Relaxed structures from a DFT study of an adatom of P on free-standing monolayer h-BN

They can include metastable forms and reference structures, such as a clean host or a free molecule. Learned potentials proposed many of the starting structures, and made any amorphous part.

A slab (B81N81P, net moment 3 μB), relaxed in HSE06:
163
Lattice="22.4557 0 0 -11.2278 19.4472 0 0 0 16" pbc="T T F"
N 0.007 1.437 6.03
N 2.502 1.437 6.029
N 4.997 1.437 6.03
N 7.493 1.437 6.033
N 9.988 1.437 6.037
N 12.483 1.437 6.039
N 14.978 1.437 6.039
N 17.473 1.437 6.037
N 19.968 1.437 6.034
B -1.24 2.157 6.033
B 1.255 2.157 6.03
B 3.75 2.157 6.031
B 6.245 2.157 6.033
B 8.74 2.157 6.036
B 11.235 2.157 6.038
B 13.73 2.157 6.039
B 16.225 2.157 6.039
B 18.72 2.157 6.036
N -1.24 3.598 6.035
N 1.255 3.598 6.033
N 3.75 3.598 6.033
N 6.245 3.598 6.035
N 8.74 3.598 6.037
N 11.235 3.598 6.039
N 13.73 3.598 6.04
N 16.225 3.598 6.039
N 18.72 3.598 6.037
B -2.488 4.318 6.037
B 0.007 4.318 6.035
B 2.502 4.318 6.034
B 4.998 4.318 6.035
B 7.493 4.318 6.037
B 9.988 4.318 6.039
B 12.483 4.318 6.04
B 14.978 4.318 6.04
B 17.473 4.318 6.039
N -2.488 5.758 6.038
N 0.007 5.758 6.037
N 2.502 5.758 6.037
N 4.997 5.758 6.037
N 7.493 5.758 6.038
N 9.988 5.758 6.039
N 12.483 5.758 6.04
N 14.978 5.758 6.04
N 17.473 5.758 6.039
B -3.735 6.479 6.039
B -1.24 6.479 6.038
B 1.255 6.479 6.038
B 3.75 6.479 6.038
B 6.245 6.479 6.038
B 8.74 6.479 6.039
B 11.235 6.479 6.039
B 13.73 6.479 6.039
B 16.225 6.479 6.039
N -3.735 7.919 6.038
N -1.24 7.919 6.039
N 1.255 7.919 6.039
N 3.75 7.919 6.039
N 6.245 7.919 6.039
N 8.74 7.919 6.039
N 11.235 7.919 6.039
N 13.73 7.919 6.038
N 16.225 7.919 6.038
B -4.983 8.64 6.038
B -2.488 8.64 6.038
B 0.007 8.639 6.039
B 2.502 8.639 6.039
B 4.997 8.639 6.04
B 7.493 8.64 6.039
B 9.988 8.64 6.038
B 12.483 8.639 6.038
B 14.978 8.64 6.037
N -4.983 10.08 6.036
N -2.488 10.08 6.038
N 0.007 10.08 6.039
N 2.502 10.08 6.04
N 4.998 10.08 6.04
N 7.493 10.08 6.039
N 9.988 10.08 6.037
N 12.483 10.08 6.036
N 14.978 10.08 6.035
B -6.23 10.8 6.035
B -3.735 10.8 6.036
B -1.24 10.8 6.038
B 1.255 10.8 6.04
B 3.75 10.8 6.04
B 6.245 10.8 6.039
B 8.74 10.8 6.037
B 11.235 10.8 6.035
B 13.73 10.8 6.034
N -6.23 12.241 6.032
N -3.735 12.241 6.035
N -1.24 12.241 6.037
N 1.255 12.241 6.039
N 3.75 12.241 6.04
N 6.245 12.241 6.039
N 8.74 12.241 6.036
N 11.235 12.241 6.033
N 13.73 12.241 6.032
B -7.478 12.961 6.031
B -4.983 12.961 6.032
B -2.488 12.961 6.035
B 0.007 12.961 6.038
B 2.502 12.961 6.039
B 4.998 12.961 6.039
B 7.493 12.961 6.037
B 9.988 12.961 6.034
B 12.483 12.961 6.031
N -7.478 14.402 6.028
N -4.983 14.402 6.031
N -2.488 14.402 6.034
N 0.007 14.402 6.037
N 2.502 14.402 6.039
N 4.998 14.402 6.038
N 7.493 14.402 6.036
N 9.988 14.402 6.032
N 12.483 14.402 6.029
B -8.725 15.122 6.027
B -6.23 15.122 6.028
B -3.735 15.122 6.032
B -1.24 15.122 6.036
B 1.255 15.122 6.038
B 3.75 15.122 6.039
B 6.245 15.122 6.037
B 8.74 15.122 6.033
B 11.235 15.122 6.029
N -8.725 16.562 6.025
N -6.23 16.562 6.027
N -3.735 16.562 6.031
N -1.24 16.562 6.035
N 1.255 16.562 6.038
N 3.75 16.562 6.039
N 6.245 16.562 6.036
N 8.74 16.562 6.032
N 11.235 16.562 6.027
B -9.973 17.283 6.025
B -7.478 17.283 6.026
B -4.983 17.283 6.029
B -2.488 17.283 6.033
B 0.007 17.283 6.037
B 2.502 17.283 6.038
B 4.997 17.283 6.038
B 7.493 17.283 6.034
B 9.988 17.283 6.03
N -9.973 18.723 6.024
N -7.478 18.723 6.026
N -4.983 18.723 6.029
N -2.488 18.723 6.034
N 0.007 18.723 6.037
N 2.502 18.723 6.039
N 4.997 18.723 6.038
N 7.493 18.723 6.034
N 9.988 18.723 6.03
B -11.221 19.444 6.028
B -8.725 19.444 6.026
B -6.23 19.444 6.028
B -3.735 19.444 6.032
B -1.24 19.444 6.036
B 1.255 19.444 6.038
B 3.75 19.444 6.039
B 6.245 19.444 6.037
B 8.74 19.444 6.033
P -9.17 18.074 9.976

A slab (B81N81P, charge +2, net moment 1 μB), relaxed in HSE06:
163
Lattice="22.4557 0 0 -11.2278 19.4472 0 0 0 16" pbc="T T F"
B 9.98 4.324 6.748
N 9.981 5.762 6.738
N 12.475 5.762 6.749
B 8.735 6.482 6.74
B 11.226 6.481 6.738
N 8.733 7.923 6.736
N 11.228 7.923 6.734
N 13.723 7.923 6.744
B 7.484 8.641 6.744
B 9.98 8.643 6.737
B 12.478 8.642 6.738
B 14.969 8.642 6.748
N -4.99 10.084 6.744
N -2.495 10.083 6.748
N 12.476 10.083 6.746
N 14.971 10.084 6.744
B -6.236 10.803 6.744
B -3.744 10.803 6.74
B -1.247 10.806 6.741
B 1.25 10.803 6.746
N -6.238 12.245 6.75
N -3.743 12.245 6.732
N -1.247 12.245 6.728
N 1.248 12.245 6.739
B -4.991 12.966 6.745
B -2.493 12.964 6.729
B -0.001 12.964 6.732
N -2.495 14.406 6.732
N 0.001 14.406 6.735
B -3.744 15.125 6.749
B -1.247 15.128 6.735
N -1.247 16.566 6.744
B 4.998 0.002 6.844
B 7.487 0 6.781
B 9.98 0.002 6.76
B 12.475 0.001 6.784
B 14.963 0.002 6.849
N 4.992 1.442 6.842
N 7.487 1.441 6.781
N 9.981 1.441 6.76
N 12.475 1.441 6.783
N 14.969 1.442 6.845
B 6.241 2.164 6.804
B 8.735 2.161 6.764
B 11.226 2.16 6.764
B 13.72 2.164 6.805
N 6.239 3.602 6.792
N 8.733 3.602 6.757
N 11.228 3.602 6.756
N 13.722 3.602 6.791
B 4.995 4.323 6.809
B 7.486 4.321 6.765
B 12.476 4.322 6.763
B 14.966 4.323 6.807
N 2.496 5.762 6.83
N 4.991 5.763 6.788
N 7.486 5.762 6.753
N 14.97 5.763 6.783
N 17.465 5.762 6.827
B -3.744 6.482 6.825
B -1.247 6.484 6.843
B 1.25 6.483 6.828
B 3.744 6.483 6.795
B 6.238 6.485 6.762
B 13.723 6.485 6.756
B 16.218 6.483 6.79
N -3.742 7.922 6.786
N -1.247 7.921 6.798
N 1.248 7.922 6.791
N 3.743 7.923 6.772
N 6.238 7.923 6.751
N 16.218 7.923 6.764
B -4.99 8.645 6.763
B -2.494 8.642 6.777
B -0.001 8.642 6.779
B 2.495 8.645 6.77
B 4.992 8.643 6.756
N 0 10.083 6.751
N 2.496 10.084 6.752
N 4.991 10.084 6.753
N 7.485 10.083 6.753
N 9.981 10.083 6.751
B 3.742 10.803 6.753
B 6.238 10.803 6.761
B 8.734 10.8 6.765
B 11.227 10.8 6.761
B 13.723 10.803 6.752
N 3.744 12.245 6.76
N 6.239 12.244 6.784
N 8.733 12.243 6.8
N 11.228 12.243 6.796
N 13.723 12.244 6.775
B -7.486 12.963 6.776
B 2.496 12.966 6.754
B 4.992 12.963 6.786
B 7.484 12.958 6.814
B 9.981 12.955 6.827
B 12.477 12.958 6.808
N -7.487 14.406 6.808
N -4.992 14.407 6.758
N 2.497 14.407 6.767
N 4.993 14.406 6.818
B -6.236 15.125 6.795
B 1.25 15.126 6.755
B 3.741 15.125 6.804
N -6.239 16.568 6.819
N -3.743 16.567 6.762
N 1.249 16.567 6.767
N 3.745 16.567 6.828
B -4.989 17.288 6.794
B -2.493 17.286 6.754
B -0.001 17.286 6.757
B 2.494 17.288 6.801
N -4.99 18.728 6.804
N -2.495 18.727 6.762
N 0 18.727 6.764
N 2.495 18.728 6.81
B 2.513 0.007 6.95
N 2.498 1.442 6.937
N 17.463 1.442 6.94
B 3.752 2.166 6.876
B 16.21 2.166 6.878
N 1.25 3.602 6.918
N 3.745 3.603 6.852
N 16.216 3.602 6.851
N 18.711 3.603 6.918
B -2.498 4.326 6.917
B 0.004 4.326 6.917
B 2.501 4.327 6.866
B 17.46 4.327 6.865
N -2.495 5.76 6.863
N 0.001 5.76 6.864
N 7.486 14.403 6.867
N 9.981 14.402 6.893
N 12.475 14.403 6.86
B -8.731 15.121 6.861
B 6.236 15.121 6.87
B 8.731 15.106 6.922
B 11.23 15.106 6.919
N -8.735 16.568 6.915
N 6.241 16.568 6.923
B -7.48 17.287 6.875
B 4.985 17.287 6.883
N -7.483 18.728 6.889
N 4.988 18.728 6.896
B 17.448 0.008 6.955
B -1.247 2.175 7.035
B 1.264 2.172 6.966
B 18.697 2.172 6.968
N -1.247 3.598 6.963
N 8.733 16.562 7.024
N 11.228 16.561 7.022
B -9.968 17.279 7
B 7.473 17.279 7.005
N -9.976 18.728 7.039
N 7.481 18.728 7.043
B 0.057 0.031 7.137
B 19.904 0.031 7.141
N 0.004 1.442 7.056
N 19.957 1.442 7.059
B 9.981 17.221 7.12
N 9.981 18.723 7.421
P 9.984 18.707 9.272

A slab (B81N81P, charge -1), relaxed in r2SCAN+rVV10:
163
Lattice="22.4948 0 0 -11.2474 19.4811 0 0 0 16" pbc="T T F"
N 0 10.104 6.947
B -1.249 10.823 6.942
B 1.25 10.823 6.942
N -1.249 12.267 6.93
N 1.25 12.267 6.929
N 3.749 12.266 6.942
B -2.499 12.988 6.94
B 0 12.987 6.927
B 2.499 12.987 6.932
N -2.498 14.43 6.942
N 0 14.43 6.925
N 2.499 14.43 6.929
B -1.249 15.152 6.936
B 1.25 15.152 6.928
B 3.749 15.152 6.941
N -1.249 16.594 6.947
N 1.249 16.594 6.936
N 3.747 16.593 6.948
B 0 17.316 6.95
B 2.5 17.316 6.949
B 7.498 -0.001 7.035
B 9.998 -0.001 6.994
B 12.498 -0.001 6.98
B 14.997 -0.001 6.995
N 9.999 1.442 7.018
N 12.496 1.442 7.005
N 14.994 1.442 7.022
B 8.747 2.163 7.045
B 11.248 2.163 7.02
B 13.748 2.163 7.023
N 11.248 3.607 7.037
N 13.747 3.607 7.043
B 9.997 4.328 7.049
B 12.499 4.328 7.043
N 12.497 5.772 7.048
B 11.248 6.493 7.048
N -3.749 7.94 7.009
N -1.25 7.942 6.997
N 1.25 7.942 7
N 3.749 7.939 7.016
N 6.248 7.937 7.035
N 8.748 7.937 7.047
N 11.248 7.937 7.047
N 13.747 7.937 7.044
N 16.247 7.937 7.029
B -4.997 8.658 7.007
B -2.498 8.658 6.985
B 0 8.658 6.979
B 2.499 8.658 6.988
B 4.997 8.657 7.01
B 7.497 8.658 7.034
B 9.997 8.659 7.046
B 12.498 8.659 7.045
B 14.999 8.658 7.032
N -4.998 10.102 6.986
N -2.499 10.104 6.956
N 2.5 10.104 6.955
N 4.999 10.102 6.981
N 7.498 10.102 7.018
N 9.998 10.102 7.045
N 12.498 10.102 7.045
N 14.997 10.102 7.022
B -6.247 10.823 7.001
B -3.748 10.823 6.964
B 3.749 10.823 6.958
B 6.248 10.823 6.993
B 8.748 10.825 7.032
B 13.748 10.825 7.037
N -6.247 12.266 6.999
N -3.748 12.266 6.954
N 6.248 12.266 6.98
N 8.747 12.266 7.031
N 13.748 12.266 7.043
B -7.498 12.989 7.028
B -4.998 12.988 6.978
B 4.999 12.988 6.957
B 7.498 12.989 7.007
N -7.495 14.429 7.043
N -4.996 14.429 6.984
N 4.997 14.429 6.953
N 7.496 14.429 7.011
B -6.248 15.153 7.023
B -3.749 15.152 6.968
B 6.248 15.153 6.985
N -6.243 16.592 7.045
N -3.746 16.593 6.982
N 6.244 16.592 6.997
B -4.998 17.316 7.025
B -2.499 17.316 6.974
B 4.999 17.316 6.979
N -2.497 18.758 6.996
N 0 18.759 6.97
N 2.497 18.758 6.968
N 4.994 18.757 7.001
B 4.999 -0.001 7.111
B 17.497 -0.001 7.058
N 0.001 1.443 7.14
N 5.006 1.44 7.139
N 7.501 1.441 7.058
N 17.489 1.44 7.089
B 6.246 2.162 7.104
B 16.25 2.162 7.063
N 6.25 3.607 7.112
N 8.749 3.607 7.058
N 16.245 3.607 7.08
B 4.991 4.325 7.141
B 7.494 4.327 7.08
B 15.001 4.327 7.06
B 17.504 4.324 7.111
N -2.5 5.779 7.085
N 0 5.783 7.091
N 2.5 5.779 7.102
N 4.999 5.774 7.095
N 7.498 5.772 7.071
N 9.998 5.772 7.052
N 14.997 5.772 7.058
N 17.496 5.774 7.075
B -3.745 6.492 7.055
B -1.248 6.494 7.056
B 1.249 6.494 7.063
B 3.745 6.492 7.071
B 6.244 6.491 7.067
B 8.746 6.492 7.057
B 13.749 6.492 7.05
B 16.251 6.491 7.054
B 11.248 10.825 7.05
N 11.248 12.266 7.062
B 9.998 12.992 7.059
B 12.497 12.992 7.067
N 9.997 14.43 7.084
N 12.498 14.43 7.098
B -8.747 15.156 7.09
B 8.748 15.156 7.062
B 11.247 15.162 7.128
N -8.742 16.59 7.128
N 8.742 16.591 7.093
B -7.497 17.317 7.105
B 7.498 17.317 7.059
N -7.488 18.754 7.139
N -4.993 18.757 7.052
N 7.489 18.754 7.089
B 2.503 -0.002 7.246
B 19.992 -0.002 7.209
B 3.743 2.156 7.22
B 18.752 2.156 7.179
N 3.752 3.61 7.209
N 18.743 3.609 7.175
B -2.489 4.328 7.177
B 0 4.333 7.212
B 2.489 4.328 7.2
N 11.247 16.591 7.197
B -9.994 17.326 7.211
B 9.993 17.326 7.191
N 2.522 1.435 7.299
N 19.973 1.434 7.263
N -1.253 3.632 7.264
N 1.253 3.632 7.28
N -9.979 18.745 7.295
N 9.978 18.745 7.274
B 1.253 2.169 7.486
B 21.239 2.168 7.468
B 11.246 19.475 7.482
P -0.012 1.449 9.075

A slab (B81N81P, charge -1), relaxed in HSE06:
163
Lattice="22.4557 0 0 -11.2278 19.4472 0 0 0 16" pbc="T T F"
B 12.476 -0.001 6.947
N -2.495 10.086 6.947
N 0 10.086 6.936
N 2.495 10.086 6.939
B -3.742 10.804 6.947
B -1.247 10.804 6.927
B 1.247 10.804 6.922
B 3.742 10.804 6.934
N -3.742 12.245 6.932
N -1.247 12.245 6.903
N 1.247 12.245 6.896
N 3.742 12.245 6.914
B -2.495 12.965 6.914
B 0 12.965 6.893
B 2.495 12.965 6.9
B 4.99 12.965 6.934
N -2.494 14.405 6.912
N 0 14.405 6.888
N 2.494 14.405 6.896
N 4.988 14.404 6.938
B -3.742 15.126 6.943
B -1.248 15.126 6.902
B 1.248 15.126 6.893
B 3.743 15.126 6.921
N -1.247 16.565 6.912
N 1.247 16.565 6.903
N 3.74 16.565 6.935
B -2.495 17.286 6.943
B 0 17.286 6.914
B 2.495 17.286 6.926
N 0 18.726 6.932
N 2.493 18.726 6.946
B 7.484 -0.001 7.008
B 9.98 -0.001 6.955
B 14.971 -0.001 6.988
N 7.487 1.439 7.029
N 9.981 1.44 6.974
N 12.475 1.44 6.966
N 14.968 1.439 7.01
B 8.731 2.159 7.006
B 11.228 2.16 6.975
B 13.725 2.159 6.993
N 8.733 3.601 7.016
N 11.228 3.601 6.988
N 13.723 3.601 7.005
B 7.48 4.319 7.046
B 9.979 4.32 7.001
B 12.477 4.32 6.996
B 14.975 4.319 7.034
N 7.485 5.762 7.033
N 9.98 5.762 7.002
N 12.475 5.762 6.999
N 14.971 5.762 7.025
B 6.233 6.48 7.04
B 8.73 6.481 7.01
B 11.228 6.482 6.998
B 13.725 6.481 7.007
B 16.222 6.48 7.034
N -3.743 7.926 7.011
N -1.248 7.928 7.012
N 1.248 7.928 7.012
N 3.742 7.925 7.01
N 6.237 7.923 7.004
N 8.732 7.923 6.998
N 11.228 7.923 6.997
N 13.723 7.923 6.999
N 16.218 7.923 7.005
B -4.988 8.642 6.993
B -2.494 8.643 6.989
B 0 8.643 6.985
B 2.494 8.643 6.986
B 4.988 8.642 6.989
B 7.483 8.643 6.992
B 9.979 8.644 6.996
B 12.476 8.644 6.998
B 14.972 8.643 6.996
N -4.99 10.085 6.966
N 4.99 10.084 6.955
N 7.485 10.084 6.977
N 9.98 10.084 6.997
N 12.475 10.084 7.001
N 14.971 10.084 6.987
B -6.237 10.805 6.974
B 6.237 10.805 6.961
B 8.732 10.806 6.991
B 11.228 10.807 7.009
B 13.723 10.806 7
N -6.237 12.245 6.973
N 6.237 12.245 6.954
N 8.732 12.245 7.002
N 11.228 12.245 7.031
N 13.723 12.245 7.014
B -7.485 12.967 7.004
B -4.99 12.966 6.954
B 7.485 12.967 6.987
B 9.98 12.97 7.038
B 12.475 12.97 7.044
N -7.483 14.404 7.027
N -4.988 14.404 6.962
N 7.483 14.404 7.008
B -6.237 15.127 7.007
B 6.237 15.127 6.984
N -6.233 16.563 7.034
N -3.74 16.565 6.958
N 6.233 16.563 7.011
B -4.99 17.286 7.008
B 4.99 17.286 6.984
N -4.985 18.724 7.034
N -2.493 18.726 6.963
N 4.986 18.724 7.011
B 4.99 -0.001 7.107
B 17.466 -0.001 7.085
N 4.997 1.438 7.136
N 17.459 1.438 7.115
B 6.234 2.158 7.086
B 16.221 2.158 7.066
N 6.238 3.601 7.091
N 16.217 3.601 7.074
B 4.981 4.317 7.135
B 17.474 4.317 7.119
N -2.496 5.77 7.116
N 0 5.773 7.13
N 2.496 5.769 7.123
N 4.99 5.763 7.085
N 17.466 5.763 7.075
B -3.738 6.481 7.067
B -1.246 6.483 7.086
B 1.246 6.483 7.089
B 3.738 6.481 7.073
N 9.979 14.405 7.082
N 12.476 14.405 7.089
B -8.732 15.13 7.084
B 8.732 15.13 7.071
B 11.228 15.136 7.133
N -8.727 16.562 7.135
N 8.727 16.562 7.121
B -7.484 17.287 7.106
B 7.484 17.287 7.087
N -7.475 18.721 7.147
N 7.476 18.721 7.129
N -0.001 1.441 7.188
B 3.736 2.152 7.234
B 18.718 2.152 7.215
N 3.746 3.603 7.222
N 18.71 3.603 7.203
B -2.485 4.321 7.215
B 2.485 4.321 7.229
N 11.228 16.562 7.22
B -9.976 17.296 7.233
B 9.976 17.296 7.227
N 2.518 1.431 7.33
N 19.937 1.432 7.313
N -1.252 3.626 7.314
N 1.251 3.626 7.327
B 0 4.327 7.259
N -9.961 18.712 7.33
N 9.96 18.712 7.325
B -8.729 19.445 7.271
B 8.729 19.444 7.258
B 1.251 2.163 7.529
B 21.202 2.164 7.509
B 11.227 19.443 7.528
P -0.003 1.442 9.112

A slab (B81N81P, charge -2, net moment 1 μB), relaxed in r2SCAN+rVV10:
163
Lattice="22.4948 0 0 -11.2474 19.4811 0 0 0 16" pbc="T T F"
N -1.252 12.266 6.936
N 1.247 12.266 6.936
B -2.502 12.986 6.94
B -0.002 12.986 6.93
B 2.497 12.986 6.94
N -2.501 14.429 6.936
N -0.002 14.429 6.924
N 2.496 14.429 6.936
B -1.252 15.15 6.93
B 1.247 15.15 6.93
N -1.251 16.593 6.935
N 1.246 16.593 6.935
B -0.002 17.315 6.939
N 7.499 1.44 7.02
N 9.996 1.441 6.982
N 12.494 1.441 6.982
N 14.992 1.44 7.019
B 8.744 2.162 7.005
B 11.245 2.162 6.986
B 13.746 2.162 7.005
N 8.746 3.606 7.016
N 11.245 3.606 6.998
N 13.744 3.606 7.017
B 7.492 4.325 7.043
B 9.994 4.327 7.008
B 12.496 4.327 7.008
B 14.998 4.325 7.043
N 7.496 5.771 7.036
N 9.995 5.771 7.011
N 12.495 5.771 7.012
N 14.994 5.771 7.037
B 6.242 6.49 7.043
B 8.744 6.491 7.019
B 11.245 6.492 7.01
B 13.747 6.491 7.019
B 16.248 6.49 7.045
N -3.752 7.938 7.023
N -1.252 7.941 7.02
N 1.248 7.941 7.02
N 3.747 7.938 7.021
N 6.246 7.936 7.017
N 8.745 7.935 7.012
N 11.245 7.935 7.01
N 13.745 7.935 7.012
N 16.244 7.936 7.019
B -4.999 8.656 7.008
B -2.501 8.657 7.004
B -0.002 8.657 7
B 2.496 8.657 7.003
B 4.995 8.656 7.007
B 7.494 8.656 7.009
B 9.995 8.657 7.01
B 12.495 8.657 7.011
B 14.996 8.656 7.01
N -5.001 10.101 6.984
N -2.502 10.102 6.97
N -0.002 10.103 6.964
N 2.497 10.102 6.969
N 4.996 10.101 6.983
N 7.496 10.1 6.999
N 9.995 10.1 7.013
N 12.495 10.1 7.013
N 14.995 10.1 7
B -6.25 10.822 6.989
B -3.751 10.822 6.968
B -1.252 10.822 6.955
B 1.247 10.822 6.955
B 3.746 10.822 6.968
B 6.245 10.822 6.988
B 8.745 10.823 7.009
B 11.245 10.824 7.02
B 13.745 10.823 7.01
N -6.25 12.264 6.984
N -3.751 12.265 6.954
N 3.746 12.265 6.953
N 6.245 12.264 6.983
N 8.745 12.264 7.018
N 11.245 12.265 7.038
N 13.745 12.264 7.019
B -7.5 12.988 7.008
B -5.001 12.986 6.968
B 4.996 12.986 6.967
B 7.495 12.988 7.007
B 9.995 12.991 7.045
B 12.495 12.991 7.046
N -7.498 14.427 7.023
N -4.999 14.428 6.97
N 4.994 14.428 6.969
N 7.493 14.427 7.021
B -6.25 15.151 7.003
B -3.751 15.151 6.955
B 3.746 15.15 6.954
B 6.245 15.151 7.002
N -6.246 16.591 7.02
N -3.749 16.592 6.963
N 3.744 16.592 6.962
N 6.241 16.591 7.018
B -5.001 17.315 6.999
B -2.502 17.315 6.954
B 2.497 17.315 6.954
B 4.996 17.315 6.998
N -4.996 18.755 7.019
N -2.5 18.757 6.968
N -0.002 18.757 6.952
N 2.495 18.757 6.968
N 4.991 18.755 7.017
B -3.752 19.479 7.002
B -1.252 19.479 6.966
B 1.247 19.479 6.966
B 3.747 19.479 7.001
N -0.002 1.442 7.141
N 5.003 1.439 7.106
N 17.487 1.439 7.105
B 6.243 2.16 7.068
B 16.247 2.161 7.067
N 6.247 3.606 7.078
N 16.243 3.606 7.078
B 4.989 4.323 7.118
B 17.502 4.323 7.119
N -2.503 5.778 7.107
N -0.002 5.782 7.11
N 2.498 5.778 7.106
N 4.997 5.772 7.078
N 17.494 5.772 7.08
B -3.748 6.491 7.07
B -1.251 6.493 7.079
B 1.246 6.493 7.079
B 3.743 6.491 7.069
N 9.994 14.428 7.08
N 12.496 14.428 7.081
B -8.75 15.154 7.07
B 8.745 15.154 7.069
B 11.245 15.16 7.12
N -8.744 16.589 7.107
N 8.74 16.589 7.106
B -7.5 17.316 7.079
B 7.495 17.316 7.077
N -7.491 18.753 7.109
N 7.486 18.753 7.109
B -6.251 19.478 7.078
B 6.246 19.478 7.077
B 3.741 2.155 7.196
B 18.749 2.155 7.196
N 3.75 3.608 7.192
N 18.74 3.608 7.192
B -2.492 4.327 7.196
B -0.002 4.332 7.224
B 2.487 4.327 7.196
N 11.245 16.59 7.193
B -9.996 17.324 7.197
B 9.991 17.324 7.196
B -8.747 19.478 7.223
B 8.742 19.478 7.223
N 2.52 1.433 7.28
N 19.971 1.433 7.279
N -1.255 3.63 7.279
N 1.251 3.63 7.28
N -9.981 18.743 7.279
N 9.976 18.743 7.279
B 1.253 2.166 7.479
B 21.237 2.166 7.476
B 11.245 19.473 7.477
P -0.002 1.442 9.076

A slab (B81N81P, charge -2, net moment 1 μB), relaxed in r2SCAN+rVV10:
163
Lattice="22.4948 0 0 -11.2474 19.4811 0 0 0 16" pbc="T T F"
B 1.251 6.493 6.548
B 3.75 6.493 6.544
B 6.248 6.493 6.548
N -1.249 7.937 6.546
N 1.25 7.937 6.528
N 3.75 7.937 6.522
N 6.249 7.937 6.529
N 8.748 7.937 6.547
B 0.001 8.658 6.533
B 2.5 8.658 6.519
B 4.999 8.658 6.519
B 7.498 8.658 6.534
N 0.001 10.101 6.528
N 2.5 10.101 6.51
N 4.999 10.101 6.51
N 7.498 10.101 6.528
B -1.25 10.824 6.547
B 1.25 10.823 6.518
B 3.75 10.823 6.509
B 6.249 10.823 6.519
B 8.749 10.824 6.548
N 1.251 12.265 6.521
N 3.75 12.266 6.51
N 6.248 12.265 6.521
B -0.001 12.988 6.543
B 2.5 12.987 6.518
B 5 12.987 6.519
B 7.5 12.988 6.543
N 2.5 14.43 6.528
N 4.999 14.43 6.528
B 1.249 15.152 6.547
B 3.75 15.152 6.533
B 6.25 15.152 6.548
N 3.75 16.594 6.546
B 14.997 -0.001 6.572
N 9.997 1.442 6.633
N 12.497 1.442 6.591
N 14.997 1.442 6.578
N 17.497 1.442 6.592
N 19.997 1.442 6.634
B -1.242 2.16 6.644
B 8.741 2.16 6.644
B 11.244 2.162 6.605
B 13.746 2.163 6.583
B 16.248 2.163 6.583
B 18.75 2.162 6.605
N -1.248 3.607 6.606
N 1.251 3.608 6.614
N 3.75 3.61 6.616
N 6.248 3.608 6.614
N 8.747 3.607 6.606
N 11.247 3.607 6.592
N 13.747 3.607 6.582
N 16.247 3.607 6.582
N 18.747 3.607 6.592
B -2.496 4.327 6.589
B 0.004 4.326 6.594
B 2.501 4.326 6.595
B 4.998 4.326 6.595
B 7.495 4.326 6.594
B 9.995 4.327 6.589
B 12.496 4.328 6.583
B 14.997 4.329 6.581
B 17.498 4.329 6.583
N -2.498 5.772 6.57
N 0.001 5.772 6.563
N 2.5 5.773 6.556
N 4.999 5.773 6.556
N 7.498 5.772 6.563
N 9.997 5.772 6.571
N 12.497 5.772 6.578
N 14.997 5.773 6.582
N 17.497 5.772 6.578
B -3.747 6.494 6.572
B -1.248 6.493 6.559
B 8.747 6.493 6.56
B 11.247 6.494 6.573
B 13.747 6.495 6.583
B 16.247 6.495 6.583
N -3.748 7.937 6.57
N 11.248 7.937 6.571
N 13.747 7.938 6.592
N 16.247 7.938 6.592
B -4.998 8.662 6.589
B -2.499 8.66 6.559
B 9.998 8.66 6.56
B 12.498 8.662 6.589
B 14.997 8.663 6.605
N -4.998 10.103 6.606
N -2.498 10.102 6.562
N 9.998 10.102 6.563
N 12.497 10.103 6.606
N 14.997 10.103 6.634
B -6.249 10.831 6.644
B -3.749 10.827 6.594
B 11.249 10.827 6.594
B 13.748 10.831 6.644
N -3.747 12.266 6.613
N -1.248 12.265 6.555
N 8.747 12.265 6.556
N 11.247 12.266 6.614
B -2.5 12.99 6.594
B 10 12.99 6.595
N -2.497 14.429 6.615
N 0.002 14.43 6.555
N 7.498 14.43 6.556
N 9.996 14.429 6.616
B -1.252 15.152 6.593
B 8.751 15.152 6.595
N -1.249 16.594 6.613
N 1.25 16.594 6.562
N 6.249 16.594 6.562
N 8.748 16.594 6.614
B -0.004 17.315 6.593
B 2.499 17.315 6.559
B 5.001 17.315 6.559
B 7.503 17.315 6.594
N -0.001 18.759 6.605
N 2.499 18.759 6.57
N 5 18.759 6.57
N 7.5 18.759 6.606
B -1.257 19.477 6.643
B 1.247 19.479 6.588
B 6.252 19.479 6.589
B 8.756 19.477 6.644
N 0.002 1.442 6.692
N 2.5 1.446 6.715
N 4.999 1.446 6.714
N 7.497 1.442 6.692
B 1.257 2.159 6.674
B 3.75 2.16 6.684
B 6.242 2.159 6.674
N -6.248 12.267 6.692
N 13.747 12.267 6.692
B -5 12.996 6.673
B 12.499 12.996 6.674
N -4.995 14.429 6.714
N 12.495 14.429 6.715
B -3.753 15.154 6.683
B 11.252 15.154 6.684
N -3.746 16.593 6.713
N 11.245 16.593 6.715
B -2.507 17.313 6.673
B 10.006 17.313 6.674
N -2.5 18.758 6.691
N 9.999 18.758 6.692
B -3.762 19.473 6.75
B -7.498 13.003 6.751
B -11.234 19.473 6.751
N -7.498 14.429 6.856
B -8.75 15.17 6.853
B -6.245 15.17 6.852
B -9.982 17.305 6.853
B -5.013 17.305 6.852
N -9.998 18.76 6.856
N -4.997 18.76 6.855
B -8.73 19.474 6.852
B -6.265 19.474 6.852
N -8.766 16.585 6.971
N -6.23 16.585 6.969
N -7.498 18.78 6.97
B -7.498 17.316 7.42
P -7.494 17.317 9.491
